Relaxed structures from a DFT study of a single Co adatom on Co(0001) with In in a quarter of its top layer

They can include metastable forms and reference structures, such as a clean host or a free molecule. Learned potentials proposed many of the starting structures, and made any amorphous part.

A clean slab (Co60In4, net moment 106.6 μB), relaxed in r2SCAN+rVV10 with the first 32 atoms held:
64
Lattice="9.8556 0 0 4.9278 8.5352 0 0 0 21.5" pbc="T T F"
Co 0 0 2
Co 2.464 0 2
Co 4.928 0 2
Co 7.392 0 2
Co 1.232 2.134 2
Co 3.696 2.134 2
Co 6.16 2.134 2
Co 8.624 2.134 2
Co 2.464 4.268 2
Co 4.928 4.268 2
Co 7.392 4.268 2
Co 9.856 4.268 2
Co 3.696 6.401 2
Co 6.16 6.401 2
Co 8.624 6.401 2
Co 11.088 6.401 2
Co 2.464 1.423 4.003
Co 4.928 1.423 4.003
Co 7.392 1.423 4.003
Co 9.856 1.423 4.003
Co 3.696 3.556 4.003
Co 6.16 3.556 4.003
Co 8.624 3.556 4.003
Co 11.088 3.556 4.003
Co 4.928 5.69 4.003
Co 7.392 5.69 4.003
Co 9.856 5.69 4.003
Co 12.319 5.69 4.003
Co 6.16 7.824 4.003
Co 8.624 7.824 4.003
Co 11.088 7.824 4.003
Co 13.551 7.824 4.003
Co 0 0 5.993
Co 2.464 0.022 6.036
Co 4.928 0 5.993
Co 7.392 0.022 6.036
Co 1.251 2.123 6.036
Co 3.677 2.123 6.036
Co 6.179 2.123 6.036
Co 8.604 2.123 6.036
Co 2.464 4.268 5.993
Co 4.928 4.29 6.036
Co 7.392 4.268 5.993
Co 9.856 4.29 6.036
Co 3.715 6.39 6.036
Co 6.14 6.39 6.036
Co 8.643 6.39 6.036
Co 11.068 6.39 6.036
Co 4.928 1.427 7.939
Co 9.856 1.427 7.939
Co 3.7 3.554 7.939
Co 6.156 3.554 7.939
Co 8.627 3.554 7.939
Co 11.084 3.554 7.939
Co 7.392 5.694 7.939
Co 12.32 5.694 7.939
Co 6.163 7.822 7.939
Co 8.62 7.822 7.939
Co 11.091 7.822 7.939
Co 13.548 7.822 7.939
In 2.464 1.423 8.897
In 7.392 1.423 8.897
In 4.928 5.69 8.897
In 9.856 5.69 8.897

A clean slab (Co60In4, net moment 104.8 μB), relaxed in RPBE with the first 32 atoms held:
64
Lattice="10.0624 0 0 5.0312 8.7143 0 0 0 21.9511" pbc="T T F"
Co 0 0 2.042
Co 2.516 0 2.042
Co 5.031 0 2.042
Co 7.547 0 2.042
Co 1.258 2.179 2.042
Co 3.773 2.179 2.042
Co 6.289 2.179 2.042
Co 8.805 2.179 2.042
Co 2.516 4.357 2.042
Co 5.031 4.357 2.042
Co 7.547 4.357 2.042
Co 10.062 4.357 2.042
Co 3.773 6.536 2.042
Co 6.289 6.536 2.042
Co 8.805 6.536 2.042
Co 11.32 6.536 2.042
Co 2.516 1.452 4.087
Co 5.031 1.452 4.087
Co 7.547 1.452 4.087
Co 10.062 1.452 4.087
Co 3.773 3.631 4.087
Co 6.289 3.631 4.087
Co 8.805 3.631 4.087
Co 11.32 3.631 4.087
Co 5.031 5.809 4.087
Co 7.547 5.809 4.087
Co 10.062 5.809 4.087
Co 12.578 5.809 4.087
Co 6.289 7.988 4.087
Co 8.805 7.988 4.087
Co 11.32 7.988 4.087
Co 13.836 7.988 4.087
Co 0 0 6.126
Co 5.031 0 6.126
Co 2.516 4.357 6.126
Co 7.547 4.357 6.126
Co 2.516 0.02 6.155
Co 7.547 0.02 6.155
Co 1.276 2.168 6.155
Co 3.756 2.168 6.155
Co 6.307 2.168 6.155
Co 8.787 2.168 6.155
Co 5.031 4.378 6.155
Co 10.062 4.378 6.155
Co 3.791 6.525 6.155
Co 6.271 6.525 6.155
Co 8.822 6.525 6.155
Co 11.303 6.525 6.155
Co 5.031 1.451 8.102
Co 10.062 1.451 8.102
Co 3.772 3.631 8.102
Co 6.29 3.631 8.102
Co 8.804 3.631 8.102
Co 11.321 3.631 8.102
Co 7.547 5.808 8.102
Co 12.578 5.808 8.102
Co 6.288 7.989 8.102
Co 8.806 7.989 8.102
Co 11.319 7.989 8.102
Co 13.837 7.989 8.102
In 2.516 1.452 9.093
In 7.547 1.452 9.093
In 5.031 5.809 9.093
In 10.062 5.809 9.093
